Relaxed crystal structures

AgCd2AlTe4 (I-4), relaxed in HSE06+D3:
{"group": "I-4", "cell": {"a": 6.291, "c": 12.648}, "sites": [["Ag", "2a", 0, 0, 0], ["Cd", "2b", 0, 0, 0.5], ["Cd", "2c", 0, 0.5, 0.25], ["Al", "2d", 0, 0.5, 0.75], ["Te", "8g", 0.2388, 0.2671, 0.6289]]}

Cd4Te2SeS (I-4), relaxed in HSE06+D3:
{"group": "I-4", "cell": {"a": 6.189, "c": 12.334}, "sites": [["Te", "2a", 0, 0, 0], ["Se", "2b", 0, 0, 0.5], ["Te", "2c", 0, 0.5, 0.25], ["S", "2d", 0, 0.5, 0.75], ["Cd", "8g", 0.2209, 0.2573, 0.6279]]}

Na2InGaTe4 (I-4), relaxed in HSE06+D3:
{"group": "I-4", "cell": {"a": 7.206, "c": 10.147}, "sites": [["Na", "2a", 0, 0, 0], ["In", "2b", 0, 0, 0.5], ["Na", "2c", 0, 0.5, 0.25], ["Ga", "2d", 0, 0.5, 0.75], ["Te", "8g", 0.2102, 0.2622, 0.6298]]}

NaLiIn2Te4 (I-4), relaxed in HSE06+D3:
{"group": "I-4", "cell": {"a": 6.622, "c": 12.216}, "sites": [["Li", "2a", 0, 0, 0], ["In", "2b", 0, 0, 0.5], ["Na", "2c", 0, 0.5, 0.25], ["In", "2d", 0, 0.5, 0.75], ["Te", "8g", 0.2423, 0.2652, 0.6171]]}

MgHgCdZnTe4 (I-4), relaxed in HSE06+D3:
{"group": "I-4", "cell": {"a": 6.311, "c": 12.637}, "sites": [["Hg", "2a", 0, 0, 0], ["Zn", "2b", 0, 0, 0.5], ["Cd", "2c", 0, 0.5, 0.25], ["Mg", "2d", 0, 0.5, 0.75], ["Te", "8g", 0.2343, 0.2413, 0.6218]]}

BaCd2ZnTe4 (I-4), relaxed in HSE06+D3:
{"group": "I-4", "cell": {"a": 7.587, "c": 8.714}, "sites": [["Ba", "2a", 0, 0, 0], ["Cd", "2b", 0, 0, 0.5], ["Cd", "2c", 0, 0.5, 0.25], ["Zn", "2d", 0, 0.5, 0.75], ["Te", "8g", 0.2055, 0.2225, 0.6741]]}

Zn4OTe2S (I-4), relaxed in HSE06+D3:
{"group": "I-4", "cell": {"a": 5.502, "c": 10.789}, "sites": [["Te", "2a", 0, 0, 0], ["S", "2b", 0, 0, 0.5], ["Te", "2c", 0, 0.5, 0.25], ["O", "2d", 0, 0.5, 0.75], ["Zn", "8g", 0.1802, 0.2778, 0.6356]]}

Zn4PoTe2Se (I-4), relaxed in HSE06+D3:
{"group": "I-4", "cell": {"a": 5.989, "c": 11.949}, "sites": [["Te", "2a", 0, 0, 0], ["Po", "2b", 0, 0, 0.5], ["Te", "2c", 0, 0.5, 0.25], ["Se", "2d", 0, 0.5, 0.75], ["Zn", "8g", 0.243, 0.2674, 0.6318]]}
